Relaxed structures: Fm-3m GeTe(110) on Pca21 ZrO2(110)

3 cells of GeTe(110) on 2 of ZrO2(110), with [1-1-2] along [1-10]; the film is strained by +0.4% and −1.2% in the plane and +0.4% along its normal. The learned potential PET-MAD placed the film on the substrate, for up to three pairs of terminations. DFT then relaxed up to 6 Å on each side of the interface, with the rest of the substrate held and the rest of the film rigid, and the same atoms of each slab alone.

The strained slab of Fm-3m GeTe(110) alone (33 Ge and 33 Te atoms), relaxed in r2SCAN+rVV10:
66
Lattice="0 7.3101 0 -10.1708 0 0 0 0 34.56" pbc="T T F"
Te -5.031 1.075 6.708
Te -1.641 3.512 6.708
Te -8.421 5.949 6.708
Ge -0.085 1.312 6.971
Ge -6.865 3.749 6.971
Ge -3.475 6.185 6.971
Ge -3.417 2.411 8.584
Ge -0.027 4.847 8.584
Ge -6.808 7.284 8.584
Te -8.415 2.321 8.816
Te -5.025 4.758 8.816
Te -1.635 7.194 8.816
Te -5.047 1.113 11.004
Te -1.657 3.55 11.004
Te -8.438 5.987 11.004
Ge -0.097 1.331 11.101
Ge -6.877 3.767 11.101
Ge -3.487 6.204 11.101
Te -8.452 2.361 13.058
Ge -3.366 2.361 13.058
Ge -10.147 4.798 13.058
Te -5.061 4.798 13.058
Ge -6.756 7.234 13.058
Te -1.671 7.234 13.058
Ge -10.147 1.143 15.17
Te -5.061 1.143 15.17
Ge -6.756 3.579 15.17
Te -1.671 3.579 15.17
Te -8.452 6.016 15.17
Ge -3.366 6.016 15.17
Te -8.452 2.361 17.281
Ge -3.366 2.361 17.281
Ge -10.147 4.798 17.281
Te -5.061 4.798 17.281
Ge -6.756 7.234 17.281
Te -1.671 7.234 17.281
Ge -10.147 1.143 19.392
Te -5.061 1.143 19.392
Ge -6.756 3.579 19.392
Te -1.671 3.579 19.392
Te -8.452 6.016 19.392
Ge -3.366 6.016 19.392
Te -8.452 2.361 21.503
Ge -3.366 2.361 21.503
Ge -10.147 4.798 21.503
Te -5.061 4.798 21.503
Ge -6.756 7.234 21.503
Te -1.671 7.234 21.503
Te -5.034 1.094 23.544
Ge -0.075 1.308 23.461
Te -1.644 3.531 23.544
Ge -6.855 3.744 23.461
Te -8.425 5.968 23.544
Ge -3.465 6.181 23.461
Te -8.415 2.305 25.752
Te -5.025 4.741 25.752
Te -1.635 7.178 25.752
Ge -3.408 2.408 25.981
Ge -0.018 4.845 25.981
Ge -6.798 7.281 25.981
Ge -0.068 1.278 27.597
Ge -6.848 3.715 27.597
Ge -3.458 6.151 27.597
Te -5.021 1.061 27.875
Te -1.631 3.498 27.875
Te -8.411 5.935 27.875

The interface (33 Ge, 80 O, 33 Te and 40 Zr atoms), relaxed in r2SCAN+rVV10:
186
Lattice="0 7.3101 0 -10.1708 0 0 0 0 56" pbc="T T F"
O -7.349 5.507 7.468
O -2.263 5.507 7.468
Zr -7.817 3.627 8.235
Zr -2.732 3.627 8.235
O -6.318 1.583 8.338
O -1.233 1.583 8.338
O -8.8 1.667 8.357
O -3.714 1.667 8.357
Zr -7.548 7.285 8.4
Zr -2.463 7.285 8.4
O -9.598 4.38 8.499
O -4.513 4.38 8.499
O -7.006 4.057 9.939
O -1.921 4.057 9.939
O -8.927 6.842 9.856
O -3.842 6.842 9.856
Zr -10.154 1.344 9.974
Zr -5.069 1.344 9.974
O -6.351 6.774 10.032
O -1.265 6.774 10.032
Zr -10.163 5.056 10.294
Zr -5.078 5.056 10.294
O -9.506 3.089 10.818
O -4.421 3.089 10.818
O -6.958 1.618 11.183
O -1.873 1.618 11.183
Zr -7.651 6.98 11.771
Zr -2.566 6.98 11.771
Zr -7.636 3.383 11.9
Zr -2.551 3.383 11.9
O -8.896 5.254 12.008
O -3.811 5.254 12.008
O -9.47 0.701 12.078
O -4.384 0.701 12.078
O -6.359 5.104 12.123
O -1.274 5.104 12.123
O -8.899 3.077 13.54
O -3.814 3.077 13.54
O -6.919 0.184 13.573
O -1.833 0.184 13.573
O -6.357 2.944 13.668
O -1.271 2.944 13.668
Zr -10.163 4.796 13.794
Zr -5.077 4.796 13.794
Zr -10.163 1.261 13.919
Zr -5.077 1.261 13.919
O -9.462 6.601 14.431
O -4.376 6.601 14.431
O -6.919 5.098 14.883
O -1.833 5.098 14.883
Zr -7.62 3.129 15.395
Zr -2.534 3.129 15.395
Zr -7.62 6.904 15.52
Zr -2.534 6.904 15.52
O -8.899 1.446 15.647
O -3.814 1.446 15.647
O -9.462 4.205 15.742
O -4.376 4.205 15.742
O -6.357 1.312 15.775
O -1.271 1.312 15.775
O -6.919 3.693 17.225
O -1.833 3.693 17.225
O -8.899 6.585 17.192
O -3.814 6.585 17.192
O -6.357 6.452 17.32
O -1.271 6.452 17.32
Zr -10.163 0.994 17.446
Zr -5.077 0.994 17.446
Zr -10.163 4.769 17.571
Zr -5.077 4.769 17.571
O -9.462 2.799 18.083
O -4.376 2.799 18.083
O -6.919 1.297 18.535
O -1.833 1.297 18.535
Zr -7.62 6.637 19.047
Zr -2.534 6.637 19.047
Zr -7.62 3.102 19.172
Zr -2.534 3.102 19.172
O -8.899 4.954 19.299
O -3.814 4.954 19.299
O -9.462 0.403 19.394
O -4.376 0.403 19.394
O -6.357 4.821 19.427
O -1.271 4.821 19.427
O -8.895 2.786 20.844
O -3.818 2.781 20.841
O -6.918 7.2 20.892
O -1.86 7.195 20.884
O -6.354 2.641 20.955
O -1.268 2.637 20.977
Zr -5.08 4.499 21.074
Zr -0.011 4.509 21.077
Zr -0.024 0.927 21.199
Zr -5.08 0.95 21.211
O -9.492 6.285 21.735
O -4.424 6.296 21.756
O -1.871 4.801 22.146
O -6.925 4.772 22.182
Zr -2.514 2.835 22.725
Zr -7.644 2.855 22.663
O -8.912 1.13 22.916
Zr -7.604 6.591 22.898
Zr -2.573 6.551 22.927
O -3.818 1.132 22.964
O -9.485 3.898 23.017
O -4.38 3.907 23.036
O -1.3 1.003 23.106
O -6.395 1.112 23.136
O -1.779 3.438 24.463
O -6.309 6.211 24.47
O -8.919 6.305 24.497
Zr -10.143 0.543 24.593
Zr -5.061 0.617 24.649
O -7.147 3.54 24.605
O -1.239 6.182 24.561
O -3.831 6.265 24.569
Zr -0.1 4.455 24.744
Zr -5.139 4.438 24.764
O -4.821 2.505 25.348
O -9.507 2.365 25.376
Ge -7.776 2.541 26.126
Te -2.19 2.251 27.419
Te -8.901 4.722 27.448
Ge -0.521 0.169 27.635
Ge -4.096 5.007 27.605
Te -5.542 7.258 27.621
Ge -0.496 3.535 29.247
Te -2.098 5.932 29.288
Ge -3.846 1.296 29.406
Te -5.487 3.567 29.434
Te -8.937 1.067 29.515
Ge -7.324 6.09 29.53
Te -8.943 4.694 31.642
Ge -4.037 4.818 31.637
Ge -0.509 0.066 31.659
Te -2.13 2.283 31.697
Ge -7.362 2.468 31.744
Te -5.554 7.134 31.656
Te -8.931 1.073 33.709
Ge -3.846 1.073 33.709
Te -5.541 3.509 33.709
Ge -0.456 3.509 33.709
Ge -7.236 5.946 33.709
Te -2.151 5.946 33.709
Ge -7.236 2.291 35.82
Te -2.151 2.291 35.82
Te -8.931 4.728 35.82
Ge -3.846 4.728 35.82
Te -5.541 7.164 35.82
Ge -0.456 7.164 35.82
Te -8.931 1.073 37.932
Ge -3.846 1.073 37.932
Te -5.541 3.509 37.932
Ge -0.456 3.509 37.932
Ge -7.236 5.946 37.932
Te -2.151 5.946 37.932
Ge -7.236 2.291 40.043
Te -2.151 2.291 40.043
Te -8.931 4.728 40.043
Ge -3.846 4.728 40.043
Te -5.541 7.164 40.043
Ge -0.456 7.164 40.043
Te -8.931 1.073 42.154
Ge -3.846 1.073 42.154
Te -5.541 3.509 42.154
Ge -0.456 3.509 42.154
Ge -7.236 5.946 42.154
Te -2.151 5.946 42.154
Ge -0.555 0.019 44.112
Ge -7.335 2.456 44.112
Ge -3.945 4.893 44.112
Te -2.124 2.242 44.195
Te -8.904 4.679 44.195
Te -5.514 7.116 44.195
Te -8.895 1.016 46.403
Te -5.505 3.453 46.403
Te -2.114 5.889 46.403
Ge -3.888 1.119 46.632
Ge -0.498 3.556 46.632
Ge -7.278 5.993 46.632
Ge -7.328 2.426 48.248
Ge -3.938 4.863 48.248
Ge -0.548 7.3 48.248
Te -2.111 2.21 48.526
Te -8.891 4.646 48.526
Te -5.501 7.083 48.526
